Relaxed structures from a DFT study of the step Si-H* + MoO2Cl2 → Si-MoO2Cl* + HCl on Si(100)-(2×1), with one H on each dimer atom

They can include metastable forms, forms that only their symmetry keeps from distorting, and reference structures, such as a clean host or a free molecule. Many lattices were held, and may come from another functional. Learned potentials proposed many of the starting structures, and made any amorphous part.

A slab (1 Cl, 23 H, 1 Mo, 2 O and 56 Si atoms), relaxed in r2SCAN+rVV10 with the first 32 atoms held:
83
Lattice="10.8715 0 0 0 10.8715 0 0 0 22" pbc="T T F"
H 0.806 0.806 4.755
H 6.239 0.804 4.75
H 1.912 1.912 4.755
H 7.35 1.914 4.75
H 3.524 3.524 4.755
H 8.957 3.522 4.75
H 4.63 4.63 4.755
H 10.068 4.632 4.75
H 0.804 6.239 4.75
H 6.242 6.242 4.755
H 7.348 7.348 4.755
H 1.914 7.35 4.75
H 3.522 8.957 4.75
H 8.959 8.959 4.755
H 4.632 10.068 4.75
H 10.066 10.066 4.755
Si 0 0 5.678
Si 5.436 0 5.678
Si 2.718 2.718 5.678
Si 8.154 2.718 5.678
Si 0 5.436 5.678
Si 5.436 5.436 5.678
Si 2.718 8.154 5.678
Si 8.154 8.154 5.678
Si 4.077 1.359 7.037
Si 9.513 1.359 7.037
Si 1.359 4.077 7.037
Si 6.795 4.077 7.037
Si 4.077 6.795 7.037
Si 9.513 6.795 7.037
Si 1.359 9.513 7.037
Si 6.795 9.513 7.037
Si 8.129 0.024 8.392
Si 5.457 2.695 8.391
Si 10.847 2.743 8.393
Si 8.176 5.414 8.393
Si 2.695 5.459 8.394
Si 0.023 8.128 8.39
Si 5.413 8.177 8.395
Si 2.746 10.847 8.386
Si 1.373 1.364 9.652
Si 4.079 4.078 9.668
Si 6.793 6.793 9.671
Si 9.513 9.511 9.659
Si 6.792 1.362 9.831
Si 9.508 4.078 9.835
Si 1.357 6.794 9.833
Si 4.075 9.513 9.833
Si 2.717 2.721 10.98
Si 5.443 5.427 10.987
Si 8.158 8.156 10.982
Si 0.021 10.865 10.952
Si 5.425 0.012 11.233
Si 8.143 2.721 11.236
Si 10.866 5.438 11.233
Si 2.717 8.153 11.232
Si 9.613 1.281 12.419
Si 3.992 1.443 12.482
Si 1.426 3.998 12.467
Si 6.713 4.147 12.499
Si 4.152 6.715 12.463
Si 9.428 6.87 12.479
Si 6.849 9.434 12.462
Si 1.284 9.594 12.469
Si 8.681 10.366 13.641
Si 2.205 0.51 13.696
Si 0.498 2.206 13.686
Si 4.907 3.236 13.707
Si 3.208 4.937 13.683
Si 7.643 5.941 13.705
Si 5.936 7.64 13.69
Si 10.372 8.655 13.694
H 2.578 0.127 15.088
H 0.094 2.578 15.072
H 5.232 2.874 15.113
H 2.827 5.323 15.072
H 8.023 5.582 15.101
H 5.546 8.018 15.079
H 10.736 8.302 15.095
O 7.893 2.25 15.337
Mo 7.922 0.622 15.796
Cl 5.908 10.727 16.475
O 9.18 0.364 16.885

A slab (1 Cl, 23 H, 1 Mo, 2 O and 56 Si atoms), relaxed in rev-vdW-DF2 with the first 32 atoms held:
83
Lattice="10.8715 0 0 0 10.8715 0 0 0 22" pbc="T T F"
H 0.806 0.806 4.755
H 6.239 0.804 4.75
H 1.912 1.912 4.755
H 7.35 1.914 4.75
H 3.524 3.524 4.755
H 8.957 3.522 4.75
H 4.63 4.63 4.755
H 10.068 4.632 4.75
H 0.804 6.239 4.75
H 6.242 6.242 4.755
H 7.348 7.348 4.755
H 1.914 7.35 4.75
H 3.522 8.957 4.75
H 8.959 8.959 4.755
H 4.632 10.068 4.75
H 10.066 10.066 4.755
Si 0 0 5.678
Si 5.436 0 5.678
Si 2.718 2.718 5.678
Si 8.154 2.718 5.678
Si 0 5.436 5.678
Si 5.436 5.436 5.678
Si 2.718 8.154 5.678
Si 8.154 8.154 5.678
Si 4.077 1.359 7.037
Si 9.513 1.359 7.037
Si 1.359 4.077 7.037
Si 6.795 4.077 7.037
Si 4.077 6.795 7.037
Si 9.513 6.795 7.037
Si 1.359 9.513 7.037
Si 6.795 9.513 7.037
Si 8.129 0.024 8.404
Si 5.457 2.696 8.403
Si 10.846 2.742 8.405
Si 8.176 5.415 8.405
Si 2.696 5.458 8.406
Si 0.023 8.128 8.401
Si 5.414 8.177 8.407
Si 2.747 10.847 8.397
Si 1.373 1.364 9.674
Si 4.08 4.078 9.691
Si 6.793 6.793 9.695
Si 9.513 9.511 9.683
Si 6.792 1.362 9.851
Si 9.506 4.077 9.854
Si 1.356 6.794 9.852
Si 4.076 9.514 9.852
Si 2.717 2.721 11.014
Si 5.443 5.427 11.022
Si 8.159 8.156 11.017
Si 0.022 10.865 10.986
Si 5.425 0.014 11.262
Si 8.141 2.721 11.266
Si 10.864 5.437 11.261
Si 2.716 8.154 11.257
Si 9.61 1.281 12.459
Si 3.993 1.443 12.524
Si 1.421 4 12.507
Si 6.713 4.146 12.543
Si 4.148 6.719 12.502
Si 9.43 6.866 12.522
Si 6.846 9.436 12.505
Si 1.288 9.593 12.511
Si 0.494 2.209 13.739
Si 3.201 4.943 13.734
Si 5.932 7.643 13.743
Si 10.378 8.649 13.746
Si 8.679 10.367 13.7
Si 2.208 0.507 13.75
Si 4.905 3.237 13.761
Si 7.646 5.939 13.761
H 0.085 2.592 15.134
H 2.811 5.338 15.133
H 5.529 8.026 15.14
H 2.591 0.116 15.151
H 5.229 2.87 15.179
H 8.034 5.573 15.166
H 10.749 8.29 15.158
O 7.891 2.248 15.395
Mo 7.911 0.608 15.861
Cl 5.886 10.695 16.509
O 9.182 0.332 16.951

A slab (1 Cl, 23 H, 1 Mo, 2 O and 56 Si atoms), relaxed in PBEsol with the first 32 atoms held:
83
Lattice="10.8715 0 0 0 10.8715 0 0 0 22" pbc="T T F"
H 0.806 0.806 4.755
H 6.239 0.804 4.75
H 1.912 1.912 4.755
H 7.35 1.914 4.75
H 3.524 3.524 4.755
H 8.957 3.522 4.75
H 4.63 4.63 4.755
H 10.068 4.632 4.75
H 0.804 6.239 4.75
H 6.242 6.242 4.755
H 7.348 7.348 4.755
H 1.914 7.35 4.75
H 3.522 8.957 4.75
H 8.959 8.959 4.755
H 4.632 10.068 4.75
H 10.066 10.066 4.755
Si 0 0 5.678
Si 5.436 0 5.678
Si 2.718 2.718 5.678
Si 8.154 2.718 5.678
Si 0 5.436 5.678
Si 5.436 5.436 5.678
Si 2.718 8.154 5.678
Si 8.154 8.154 5.678
Si 4.077 1.359 7.037
Si 9.513 1.359 7.037
Si 1.359 4.077 7.037
Si 6.795 4.077 7.037
Si 4.077 6.795 7.037
Si 9.513 6.795 7.037
Si 1.359 9.513 7.037
Si 6.795 9.513 7.037
Si 8.128 0.025 8.392
Si 5.46 2.694 8.392
Si 10.847 2.743 8.391
Si 8.179 5.41 8.391
Si 2.693 5.46 8.393
Si 0.024 8.129 8.392
Si 5.412 8.178 8.391
Si 2.744 10.846 8.39
Si 1.364 1.363 9.659
Si 4.076 4.075 9.663
Si 6.792 6.791 9.661
Si 9.51 9.512 9.664
Si 6.794 1.36 9.833
Si 9.513 4.076 9.834
Si 1.357 6.795 9.833
Si 4.078 9.513 9.832
Si 2.718 2.717 10.981
Si 5.436 5.432 10.978
Si 8.153 8.149 10.977
Si 0.007 10.87 10.971
Si 5.429 0.008 11.231
Si 8.147 2.722 11.233
Si 0.001 5.433 11.233
Si 2.72 8.153 11.228
Si 9.608 1.298 12.453
Si 4 1.441 12.476
Si 1.434 3.997 12.47
Si 6.714 4.155 12.475
Si 4.149 6.713 12.463
Si 9.43 6.865 12.47
Si 6.854 9.427 12.458
Si 1.295 9.6 12.463
Si 8.669 10.357 13.642
Si 2.211 0.514 13.692
Si 0.513 2.209 13.698
Si 4.927 3.229 13.696
Si 3.227 4.924 13.683
Si 7.638 5.946 13.691
Si 5.936 7.638 13.683
Si 10.377 8.658 13.665
H 2.587 0.125 15.096
H 0.122 2.587 15.1
H 5.306 2.849 15.1
H 2.846 5.311 15.087
H 8.017 5.574 15.099
H 5.553 8.023 15.087
H 10.742 8.299 15.082
O 6.867 0.891 16.122
Mo 8.204 10.728 16.1
O 9.572 0.703 16.617
Cl 7.869 8.77 17.161
